Relaxed surfaces of Ca2Mg2Zn9Cu6 (R-3m)

Miller indices refer to the conventional cell with roughly a = 8.8 Å, c = 12.9 Å. A slab's termination, or an adsorbate's site, needn't be the most stable one. Unless it was free, the lattice is the bulk crystal's, which may come from another functional.

A (01-12) slab (6 Ca, 18 Cu, 6 Mg and 27 Zn atoms), relaxed in r2SCAN with the first 21 atoms held:
57
Lattice="6.681 0 0 0 8.9062 0 0 0 29.7936" pbc="T T F"
Zn 5.564 2.227 12.435
Zn 5.564 6.68 12.435
Ca 3.096 4.453 13.396
Zn 6.444 4.453 13.436
Cu 3.455 1.303 13.456
Cu 3.455 7.603 13.456
Mg 6.026 0 13.891
Zn 1.007 2.254 13.925
Zn 1.007 6.653 13.925
Zn 1.851 0 14.897
Cu 5.191 2.605 14.897
Cu 5.191 6.301 14.897
Mg 4.357 0 15.903
Zn 2.695 2.254 15.868
Zn 2.695 6.653 15.868
Cu 0.247 1.303 16.337
Cu 0.247 7.603 16.337
Ca 0.606 4.453 16.397
Zn 3.939 4.453 16.358
Zn 4.819 2.227 17.359
Zn 4.819 6.68 17.359
Zn 6.149 2.211 7.707
Mg 6.594 4.915 8.126
Ca 3.846 0.005 8.389
Zn 0.418 8.899 8.613
Cu 4.166 3.25 8.694
Cu 4.077 5.786 8.811
Zn 1.637 2.237 9.059
Zn 1.672 6.81 9.169
Zn 2.354 4.474 9.927
Cu 5.923 7.062 9.888
Cu 5.862 1.725 10.062
Mg 5.416 4.441 10.752
Zn 3.442 2.245 10.935
Zn 3.433 6.672 11.039
Zn 4.635 8.886 11.445
Ca 1.366 0.009 11.503
Cu 1.018 3.082 11.469
Cu 1.008 5.808 11.497
Ca 2.336 0.009 18.29
Cu 2.684 3.082 18.325
Cu 2.694 5.808 18.296
Zn 5.748 8.886 18.348
Zn 0.269 6.672 18.754
Zn 0.26 2.245 18.859
Mg 4.967 4.441 19.042
Cu 4.521 1.725 19.732
Zn 1.348 4.474 19.867
Cu 4.46 7.062 19.906
Zn 2.03 6.81 20.625
Zn 2.065 2.237 20.734
Cu 6.306 5.786 20.982
Cu 6.217 3.25 21.1
Zn 3.284 8.899 21.18
Ca 6.537 0.005 21.405
Mg 3.789 4.915 21.667
Zn 4.234 2.211 22.086

A (01-12) slab (6 Ca, 18 Cu, 6 Mg and 27 Zn atoms), relaxed in r2SCAN with the first 19 atoms held:
57
Lattice="6.681 0 0 0 8.9062 0 0 0 28.8318" pbc="T T F"
Zn 5.564 2.227 12.435
Zn 5.564 6.68 12.435
Ca 3.096 4.453 13.396
Zn 6.444 4.453 13.436
Cu 3.455 1.303 13.456
Cu 3.455 7.603 13.456
Mg 6.026 0 13.891
Zn 1.007 2.254 13.925
Zn 1.007 6.653 13.925
Zn 1.851 0 14.897
Cu 5.191 2.605 14.897
Cu 5.191 6.301 14.897
Mg 4.357 0 15.903
Zn 2.695 2.254 15.868
Zn 2.695 6.653 15.868
Cu 0.247 1.303 16.337
Cu 0.247 7.603 16.337
Ca 0.606 4.453 16.397
Zn 3.939 4.453 16.358
Zn 6.07 1.94 7.605
Zn 6.07 6.967 7.605
Mg 0.139 4.453 8.167
Ca 3.756 0 8.345
Zn 0.524 0 8.569
Cu 4.225 3.168 8.681
Cu 4.225 5.738 8.681
Zn 1.645 2.204 9.082
Zn 1.645 6.702 9.082
Zn 2.487 4.453 9.917
Cu 5.897 1.744 10.051
Cu 5.897 7.162 10.051
Mg 5.382 4.453 10.759
Zn 3.45 2.235 10.947
Zn 3.45 6.671 10.947
Ca 1.371 0 11.483
Zn 4.6 0 11.45
Cu 1.02 3.118 11.45
Cu 1.02 5.788 11.45
Zn 4.837 2.231 17.376
Zn 4.837 6.676 17.376
Ca 2.345 0 18.271
Cu 2.712 3.1 18.29
Cu 2.712 5.807 18.29
Zn 5.686 0 18.398
Zn 0.287 2.219 18.785
Zn 0.287 6.687 18.785
Mg 5.086 4.453 18.94
Zn 1.357 4.453 19.823
Cu 4.494 1.906 19.914
Cu 4.494 7 19.914
Zn 2.099 2.178 20.656
Zn 2.099 6.728 20.656
Zn 3.345 0 21.04
Cu 6.305 3.189 20.998
Cu 6.305 5.717 20.998
Ca 6.565 0 21.327
Mg 3.781 4.453 21.401

A (10-11) slab (8 Ca, 24 Cu, 8 Mg and 36 Zn atoms), relaxed in r2SCAN with the first 26 atoms held:
76
Lattice="6.681 0 0 1.4895 13.2787 0 0 0 28.2318" pbc="T T F"
Zn 5.674 2.123 12.467
Zn 2.742 5.402 12.467
Ca 6.075 5.431 12.494
Zn 6.419 8.762 12.467
Zn 3.487 12.041 12.467
Ca 6.819 12.071 12.494
Cu 3.226 1.137 12.858
Cu 1.489 3.079 12.858
Cu 3.971 7.776 12.858
Cu 2.234 9.719 12.858
Zn 3.986 3.564 13.771
Zn 4.731 10.203 13.771
Mg 0.655 0.586 14.116
Mg 1.4 7.225 14.116
Zn 4.83 1.332 14.791
Cu 6.434 3.274 14.791
Zn 1.862 4.651 14.791
Cu 3.971 6.029 14.791
Zn 5.575 7.971 14.791
Cu 7.179 9.913 14.791
Zn 2.607 11.291 14.791
Cu 4.716 12.668 14.791
Mg 2.324 2.078 15.465
Mg 3.069 8.717 15.465
Zn 6.419 5.739 15.81
Zn 7.163 12.378 15.81
Mg 7.157 6.178 7.262
Zn 4.079 0.859 8.245
Zn 1.318 3.797 8.234
Zn 4.891 7.448 8.213
Zn 2.06 10.746 8.236
Cu 3.19 5.5 8.316
Cu 5.721 2.722 8.426
Cu 6.576 9.326 8.359
Cu 4.163 12.04 8.431
Mg 1.063 0.919 8.483
Mg 2.199 7.977 8.633
Zn 5.634 5.093 9.232
Zn 6.562 11.818 9.158
Cu 1.449 5.524 10.138
Cu 6.446 7.49 10.148
Cu 5.624 0.864 10.21
Cu 2.238 12.158 10.238
Ca 3.473 3.135 10.413
Ca 4.329 9.8 10.429
Zn 6.939 3.225 10.533
Zn 3.966 6.555 10.513
Zn 7.708 9.863 10.531
Zn 4.72 13.179 10.547
Zn 1.121 1.019 11.445
Zn 1.879 7.637 11.451
Cu 7.182 8.136 16.734
Cu 2.953 12.862 16.727
Cu 6.377 1.509 16.789
Cu 2.202 6.181 16.788
Ca 4.359 3.89 17.029
Ca 5.091 10.544 17.026
Zn 3.946 0.429 17.063
Zn 0.881 3.876 17.06
Zn 4.708 7.125 17.066
Zn 1.657 10.524 17.067
Zn 1.831 1.637 18.111
Zn 2.533 8.239 18.249
Cu 4.239 1.722 19.098
Cu 2.165 3.989 19.125
Zn 3.518 6.101 19.138
Cu 4.816 8.449 19.138
Zn 7.188 9.415 19.112
Cu 3 10.502 19.131
Zn 6.505 2.814 19.246
Ca 6.866 6.175 19.24
Zn 4.224 12.789 19.223
Ca 7.686 12.806 19.232
Zn 5.254 10.681 20.031
Zn 4.404 3.934 20.084
Mg 2.219 1.951 20.752

A (0001) slab (6 Ca, 18 Cu, 6 Mg and 27 Zn atoms), relaxed in r2SCAN with the first 19 atoms held:
57
Lattice="8.9062 0 0 -4.4531 7.713 0 0 0 26.6932" pbc="T T F"
Mg 0 5.142 11.776
Zn 2.2 1.27 12.392
Zn 6.707 1.27 12.392
Zn 4.453 5.173 12.392
Zn 4.453 0 12.601
Zn -2.227 3.856 12.601
Zn 2.227 3.856 12.601
Zn 0 2.54 12.81
Zn -2.254 6.443 12.81
Zn 2.254 6.443 12.81
Mg 4.453 2.571 13.427
Ca 0 0 14.551
Cu 3.15 0.315 14.734
Cu 5.756 0.315 14.734
Cu 1.848 2.571 14.734
Cu 7.059 2.571 14.734
Cu 3.15 4.827 14.734
Cu 5.756 4.827 14.734
Ca 0 5.142 14.918
Mg 0 0 7.222
Zn 0 2.487 8.342
Zn -2.299 6.47 8.342
Zn 2.299 6.47 8.342
Zn 4.453 0.119 8.367
Zn 2.33 3.797 8.367
Zn 6.576 3.797 8.367
Zn 2.189 1.264 8.608
Zn 6.717 1.264 8.608
Zn 4.453 5.185 8.608
Mg 0 5.142 8.892
Ca 4.453 2.571 10.307
Cu -1.275 2.884 10.512
Cu 1.275 2.884 10.512
Cu -2.593 5.166 10.512
Cu 2.593 5.166 10.512
Cu -1.318 7.375 10.512
Cu 1.318 7.375 10.512
Ca 0 0 10.6
Mg 4.453 2.571 16.069
Zn 0 2.595 16.574
Zn -2.205 6.415 16.574
Zn 2.205 6.415 16.574
Zn 2.166 1.251 16.785
Zn 6.74 1.251 16.785
Zn 4.453 5.211 16.785
Zn -2.189 3.878 17.09
Zn 2.189 3.878 17.09
Zn 0 7.669 17.09
Cu -1.246 2.241 18.791
Cu 1.246 2.241 18.791
Cu -3.136 5.513 18.791
Cu 3.136 5.513 18.791
Cu -1.889 7.672 18.791
Cu 1.889 7.672 18.791
Ca 0 5.142 19.028
Ca 4.453 2.571 19.257
Mg 0 0 19.439

A (11-23) slab (8 Ca, 24 Cu, 8 Mg and 36 Zn atoms), relaxed in r2SCAN with the first 27 atoms held:
76
Lattice="6.681 0 0 -0.7447 14.238 0 0 0 27.8658" pbc="T T F"
Zn 4.684 10.565 12.223
Zn 1.752 3.431 12.26
Ca 1.351 10.579 12.26
Zn 2.596 5.882 12.393
Zn 5.564 13.001 12.393
Ca 3.84 1.184 12.525
Zn 3.44 8.332 12.525
Zn 0.508 1.198 12.562
Cu 5.936 3.437 13.294
Mg 5.102 6.229 13.337
Cu 0.992 7.602 13.294
Cu 3.455 12.487 13.671
Zn 1.007 13.541 13.782
Zn 5.564 8.822 13.933
Zn 3.44 4.103 14.084
Cu 0.992 5.157 14.195
Mg 6.026 11.415 14.529
Cu 3.455 10.042 14.572
Cu 5.191 14.208 14.572
Ca 1.351 2.222 15.341
Zn 4.684 2.208 15.303
Zn 1.007 9.312 15.341
Zn 5.564 4.644 15.473
Zn 1.851 11.763 15.473
Zn -0.237 7.08 15.643
Ca 3.096 7.066 15.605
Zn 2.695 14.214 15.605
Cu 4.888 0.718 7.845
Zn 2.264 1.794 7.867
Mg -0.054 13.569 7.859
Cu -0.043 2.33 8.502
Cu 4.104 12.599 8.665
Ca 2.103 4.784 9.049
Zn 5.391 4.749 9.199
Zn 6.254 7.139 9.305
Zn 1.641 11.768 9.33
Zn 2.381 14.196 9.343
Zn 4.182 2.496 9.437
Ca 3.889 9.505 9.371
Zn 0.396 9.574 9.574
Cu 5.929 11.768 10.124
Mg 6.06 0.27 10.157
Cu 1.773 1.831 10.334
Cu 4.194 6.598 10.625
Zn 1.732 7.664 10.686
Zn 6.268 2.923 10.88
Zn 3.445 12.486 11.073
Cu 1.002 13.497 11.216
Mg 0.114 5.53 11.428
Cu 4.16 4.15 11.484
Cu 5.896 8.315 11.51
Cu 5.222 9.328 16.365
Mg 4.334 12.113 16.444
Cu 0.262 13.486 16.371
Cu 3.429 4.161 16.678
Zn 0.983 5.175 16.876
Zn 5.576 0.493 16.993
Zn 2.736 9.958 17.161
Cu 0.245 11.047 17.23
Cu 3.392 1.585 17.538
Cu 5.227 5.93 17.544
Mg 5.743 3.162 17.77
Zn 0.983 0.873 18.394
Zn 4.029 8.137 18.373
Ca 0.591 8.178 18.53
Zn 2.031 3.444 18.554
Zn 2.825 5.826 18.62
Zn 4.887 10.52 18.595
Zn 5.698 12.898 18.69
Ca 2.313 12.817 18.82
Cu 0.249 5.01 19.332
Cu 5.184 1.045 19.387
Zn 5.005 6.4 19.918
Zn 2.823 1.513 19.999
Cu 0.317 2.591 20.039
Mg 4.465 3.715 20.317

A (12-32) slab (8 Ca, 24 Cu, 8 Mg and 36 Zn atoms), relaxed in r2SCAN with the first 30 atoms held:
76
Lattice="9.9611 0 0 0.999 11.0886 0 0 0 25.4326" pbc="T T F"
Cu 5.98 9.605 10.74
Zn 3.489 9.3 10.966
Zn 8.47 9.3 10.966
Cu 0.999 8.996 11.192
Ca 3.81 1.368 11.484
Cu 7.144 5.314 11.516
Zn 9.329 6.904 11.473
Zn 9.626 4.361 11.737
Zn 4.645 4.318 11.769
Mg 4.86 7.11 11.75
Cu 8.796 0.105 11.968
Zn 0.5 1.968 12.292
Cu 2.164 3.83 12.617
Mg 7.099 7.914 12.834
Zn 2.333 10.663 12.848
Zn 7.314 10.706 12.816
Ca 7.15 2.567 13.101
Zn 2.631 8.12 13.111
Cu 4.815 9.71 13.068
Cu 0.999 6.028 13.393
Zn 3.489 5.724 13.619
Zn 8.47 5.724 13.619
Cu 5.98 5.419 13.844
Zn 4.348 3.328 14.126
Ca 9.79 8.88 14.137
Cu 2.164 1.738 14.169
Zn 9.626 0.741 14.422
Zn 4.645 0.785 14.39
Mg 9.841 3.533 14.403
Cu 4.815 7.617 14.62
Mg 5.432 3.683 7.448
Zn 6.174 6.572 7.569
Mg 10.515 10.678 7.573
Zn 1.518 6.79 7.73
Zn 1.854 4.195 7.88
Ca 7.159 9.729 7.925
Cu 3.755 5.817 7.975
Zn 7.62 1.684 8.234
Cu 10.1 2.212 8.248
Zn 2.625 1.786 8.296
Ca 8.716 4.962 8.71
Cu 5.053 1.34 8.76
Cu 2.192 8.89 8.877
Zn 4.295 10.555 8.871
Zn 4.603 8.012 8.972
Zn 9.757 8.105 9.083
Cu 3.787 3.661 9.499
Zn 5.505 5.503 9.695
Cu 7.177 7.426 9.907
Mg 0.74 0.287 10.096
Zn 6.365 3.129 10.114
Zn 1.345 3.149 10.214
Cu 8.781 2.304 10.426
Zn 6.771 0.603 10.479
Ca 2.152 6.121 10.525
Zn 6.473 9.502 14.957
Cu 7.193 0.286 15.092
Zn 2.246 7.099 15.347
Mg 2.184 4.234 15.627
Zn 7.249 7.014 15.565
Zn 7.596 4.479 15.77
Cu 9.679 6.229 15.766
Cu 5.932 2.543 15.882
Ca 3.259 10.2 15.877
Cu 0.87 1.857 16.345
Zn 3.495 1.997 16.362
Zn 8.304 2.132 16.429
Cu 8.239 9.07 16.648
Zn 10.063 10.812 16.718
Ca 4.91 5.302 16.885
Cu 9.839 4.07 16.972
Zn 10.648 8.356 17.031
Zn 5.594 8.432 17.072
Mg 5.599 0.189 17.164
Cu 3.266 7.682 17.431
Zn 1.456 5.956 17.568

A (11-20) slab (6 Ca, 18 Cu, 6 Mg and 27 Zn atoms), relaxed in r2SCAN with the first 19 atoms held:
57
Lattice="6.681 0 0 1.4895 9.8491 0 0 0 27.0765" pbc="T T F"
Zn 1.252 1.461 11.963
Ca 4.585 1.5 11.963
Mg 6.591 3.919 11.963
Zn 4.085 4.925 11.963
Mg 1.579 5.93 11.963
Ca 3.585 8.349 11.963
Zn 6.918 8.388 11.963
Cu 2.481 3.484 13.266
Cu 5.689 6.365 13.266
Cu 0 0 13.811
Zn 2.497 0.972 14.163
Zn 0.372 2.462 14.19
Zn 4.929 3.953 14.217
Zn 3.241 5.896 14.217
Zn 1.117 7.387 14.19
Zn 5.674 8.877 14.163
Cu 0.745 4.925 14.569
Cu 4.944 1.441 15.113
Cu 3.226 8.408 15.113
Mg 0.833 1.073 7.432
Mg 7.338 8.776 7.432
Zn 3.34 0 7.49
Ca 2.923 3.421 7.499
Ca 5.247 6.428 7.499
Zn 6.268 3.494 7.589
Zn 1.903 6.355 7.589
Cu 4.981 1.43 8.741
Cu 3.19 8.419 8.741
Cu 0.745 4.925 9.433
Zn 2.508 0.991 9.731
Zn 4.918 3.951 9.709
Zn 3.253 5.898 9.709
Zn 5.662 8.858 9.731
Zn 0.381 2.439 9.775
Zn 7.789 7.411 9.775
Cu 0 0 10.078
Cu 2.48 3.489 10.659
Cu 5.69 6.36 10.659
Ca 2.849 3.432 16.337
Ca 5.322 6.417 16.337
Zn 3.34 0 16.434
Mg 0.835 1.012 16.405
Zn 6.173 3.424 16.419
Zn 1.998 6.425 16.419
Mg 7.336 8.837 16.405
Cu 4.851 1.541 17.914
Cu 3.319 8.308 17.914
Cu 0.745 4.925 18.21
Cu 0 0 18.738
Zn 2.433 0.91 18.734
Zn 5.038 4.056 18.656
Zn 3.133 5.793 18.656
Zn 5.737 8.939 18.734
Zn 0.403 2.48 18.752
Zn 7.767 7.369 18.752
Cu 2.695 3.357 19.084
Cu 5.475 6.492 19.084

A (01-11) slab (10 Ca, 30 Cu, 10 Mg and 45 Zn atoms), relaxed in r2SCAN with the first 31 atoms held:
95
Lattice="8.9062 0 0 -4.4531 14.9416 0 0 0 25.8952" pbc="T T F"
Ca 4.453 6.137 10.908
Zn -2.254 13.637 10.907
Zn 2.254 13.637 10.907
Cu -1.303 5.817 11.082
Cu 1.303 5.817 11.082
Mg 0 12.079 11.488
Zn 4.453 12.624 11.779
Zn 0 7.806 11.914
Zn 4.453 2.989 12.049
Mg 0 3.533 12.34
Cu -1.303 9.795 12.745
Cu 1.303 9.795 12.745
Zn 2.254 1.975 12.92
Zn 6.653 1.975 12.92
Ca 4.453 9.476 12.92
Cu 2.605 4.652 13.015
Cu 6.301 4.652 13.015
Zn -2.227 12.123 13.015
Zn 2.227 12.123 13.015
Zn 2.254 7.33 13.109
Zn 6.653 7.33 13.109
Ca 0 14.77 13.11
Cu -3.15 14.451 13.284
Cu 3.15 14.451 13.284
Mg 0 5.772 13.69
Zn 4.453 6.316 13.981
Zn 0 1.499 14.116
Zn 0 11.623 14.25
Mg 4.453 12.167 14.542
Cu 1.303 3.488 14.947
Cu 7.603 3.488 14.947
Mg 4.453 0.898 7.537
Zn 4.452 5.7 7.827
Zn -0.001 0.976 7.878
Ca 0 7.075 8.431
Zn -2.282 9.886 8.55
Cu 1.953 2.3 8.623
Cu 6.951 2.3 8.623
Cu 3.052 7.494 8.635
Cu 5.854 7.493 8.634
Zn 2.285 9.887 8.551
Ca 4.453 12.394 8.618
Zn -2.288 14.744 8.613
Zn 2.288 14.745 8.613
Zn 2.244 5.019 8.749
Zn 6.662 5.021 8.747
Cu -1.313 12.173 9.021
Cu 1.312 12.172 9.023
Mg 4.452 3.211 9.137
Zn -0.001 3.88 9.266
Zn 4.455 9.316 9.744
Zn 0 14.17 9.701
Mg 0.001 9.883 9.939
Cu 3.155 1.17 10.627
Cu 5.75 1.17 10.628
Ca 0 0.832 10.788
Zn 2.225 3.498 10.799
Zn 6.68 3.5 10.799
Zn -2.217 8.362 10.78
Zn 2.217 8.366 10.781
Cu -2.651 10.984 10.806
Cu 2.65 10.985 10.807
Ca 4.453 3.25 15.073
Zn -2.19 10.6 15.099
Zn 2.19 10.601 15.098
Zn 2.236 5.813 15.228
Zn 6.67 5.813 15.228
Ca 0 8.471 15.241
Cu -1.786 13.28 15.22
Cu 1.788 13.279 15.219
Zn 2.224 0.967 15.257
Zn 6.683 0.964 15.257
Cu 3.165 8.136 15.405
Cu 5.744 8.137 15.407
Mg 4.452 14.367 16.09
Zn 4.452 0.005 16.271
Zn 4.453 10.086 16.34
Zn 0 5.453 16.756
Mg 4.454 5.967 16.956
Cu -3.131 12.085 16.989
Cu 3.131 12.084 16.988
Zn 2.284 4.237 17.238
Zn 6.619 4.234 17.236
Cu 3.158 1.911 17.342
Cu 5.751 1.908 17.344
Cu -1.996 6.976 17.415
Cu 2 6.974 17.417
Zn -2.157 9.49 17.404
Zn 2.158 9.488 17.402
Ca 0 11.861 17.408
Zn -2.151 14.401 17.465
Zn 2.148 14.398 17.466
Ca -0.001 2.228 17.582
Zn 0.002 8.26 18.135
Mg 4.453 8.345 18.429

A (10-10) slab (8 Ca, 24 Cu, 8 Mg and 36 Zn atoms), relaxed in r2SCAN:
76
Lattice="8.9062 0 0 0 12.7969 0 0 0 25.304" pbc="T T F"
Mg 2.459 6.223 7.426
Zn 2.34 10.632 7.717
Zn 6.697 10.711 7.733
Zn 6.438 6.238 7.81
Zn 0.061 2.196 8.676
Cu 1.406 8.425 8.729
Cu 7.612 8.426 8.731
Ca 4.508 12.743 8.745
Zn 0.04 6.323 8.785
Ca 4.533 8.55 8.85
Zn 0.061 10.529 8.751
Cu 1.462 4.275 8.997
Mg 4.539 4.295 8.965
Cu 7.542 4.277 8.992
Cu 1.314 12.712 9.132
Cu 7.719 12.723 9.137
Zn 2.405 2.135 9.764
Zn 6.627 2.137 9.78
Zn 2.298 6.502 10.14
Zn 2.327 10.383 10.169
Zn 6.712 10.369 10.178
Zn 6.768 6.532 10.26
Cu 3.029 4.248 11.139
Zn 4.518 2.017 11.21
Cu 5.995 4.242 11.168
Cu 2.681 0.012 11.251
Cu 6.351 0.013 11.259
Mg 0.055 1.381 11.263
Zn 4.519 10.869 11.333
Mg 0.062 11.534 11.35
Zn 4.509 6.28 11.362
Ca 0.054 4.537 11.533
Ca 0.077 8.341 11.492
Cu 3.234 8.461 11.757
Cu 5.796 8.462 11.777
Zn 2.305 2.275 12.51
Zn 6.72 2.268 12.552
Zn 2.292 10.664 12.649
Zn 6.745 10.664 12.655
Zn 2.267 6.263 12.752
Zn 6.759 6.257 12.794
Cu 1.343 0.069 13.527
Cu 7.687 0.07 13.547
Ca 4.53 0.191 13.812
Ca 4.507 3.994 13.771
Zn 0.056 2.251 13.942
Mg 4.508 7.15 14.041
Cu 1.897 8.519 14.045
Mg 4.515 9.795 13.954
Zn 0.065 10.459 13.971
Cu 1.542 4.289 14.136
Zn 0.065 6.515 14.094
Cu 7.134 8.52 14.053
Cu 7.482 4.283 14.165
Zn 2.314 2 15.044
Zn 6.78 10.945 15.135
Zn 2.259 10.959 15.126
Zn 6.751 2.029 15.164
Zn 2.174 6.394 15.524
Zn 6.858 6.397 15.54
Cu 3.266 8.605 16.167
Cu 5.767 8.617 16.172
Mg 0.086 4.236 16.339
Cu 3.089 4.255 16.312
Cu 5.916 4.256 16.307
Zn 4.493 2.209 16.519
Ca 0.08 12.778 16.454
Cu 3.159 0.105 16.572
Cu 5.859 0.106 16.575
Zn 4.514 6.336 16.628
Ca 0.055 8.585 16.559
Zn 4.515 10.799 16.553
Zn 1.985 2.294 17.494
Zn 2.244 10.617 17.571
Zn 6.793 10.696 17.587
Mg 6.913 2.309 17.878

A (21-31) slab (8 Ca, 24 Cu, 8 Mg and 36 Zn atoms), relaxed in r2SCAN with the first 30 atoms held:
76
Lattice="6.681 0 0 2.2342 15.4301 0 0 0 26.0993" pbc="T T F"
Cu 3.226 7.675 11.184
Zn 3.241 5.011 11.318
Ca 4.33 12.708 11.341
Zn 7.663 12.746 11.352
Cu 2.481 2.426 11.532
Zn 1.117 6.43 11.774
Cu 6.434 10.433 12.015
Zn 1.252 0.113 12.195
Ca 4.585 0.151 12.207
Zn 5.674 7.849 12.23
Cu 5.689 5.185 12.363
Cu 1.489 8.678 12.847
Zn 3.986 9.71 12.79
Mg 6.591 2.467 12.905
Zn 4.085 3.43 13.195
Zn 1.862 11.145 13.195
Mg 1.579 4.393 13.485
Cu 2.234 13.612 13.543
Zn 6.419 12.58 13.599
Cu 2.481 1.675 14.026
Ca 3.585 6.708 14.183
Zn 6.918 6.746 14.194
Zn 4.731 14.441 14.16
Cu 3.971 11.856 14.374
Zn 0.372 0.43 14.616
Cu 5.689 4.433 14.858
Zn 2.742 9.543 15.038
Ca 6.075 9.581 15.049
Zn 4.929 1.849 15.072
Cu 7.179 14.615 15.206
Zn 3.176 0.081 7.59
Zn 1.206 7.772 7.622
Mg 0.26 0.2 7.827
Zn 5.77 9.211 7.976
Cu 1.501 10.178 8.112
Zn 3.974 11.021 8.406
Zn 6.03 3.008 8.477
Ca 2.648 3.149 8.485
Cu 4.199 13.537 8.549
Cu 3.282 8.527 8.746
Zn 1.958 12.546 8.743
Ca 5.352 6.082 9.225
Cu 4.786 0.994 9.274
Zn 2.108 6.183 9.335
Zn 6.579 13.91 9.3
Cu 6.411 11.349 9.411
Zn 2.436 0.225 9.989
Mg 7.326 8.454 10.137
Cu 2.231 14.596 10.188
Zn 0.366 1.668 10.327
Zn 4.847 9.497 10.39
Mg 2.296 10.44 10.636
Zn 4.9 3.179 10.745
Cu 0.737 4.163 10.688
Zn 3.255 3.653 15.626
Cu 0.762 2.678 15.718
Mg 8.175 11.889 15.732
Zn 5.56 12.797 15.984
Zn 1.1 5.187 16.053
Cu 1.491 7.711 16.12
Mg 3.062 13.93 16.474
Zn 5.761 6.636 16.589
Cu 3.454 5.809 16.943
Cu 4.108 10.806 17.017
Zn 6.017 0.676 17.057
Zn 3.872 8.263 17.104
Ca 2.857 0.81 17.163
Cu 7.191 13.75 17.597
Cu 6.243 8.791 17.736
Zn 1.859 9.698 17.656
Ca 5.528 3.714 17.856
Zn 2.167 3.88 17.915
Zn 6.56 11.252 17.961
Cu 2.316 12.09 18.221
Mg 1.417 6.716 18.434
Zn 4.707 12.913 18.382
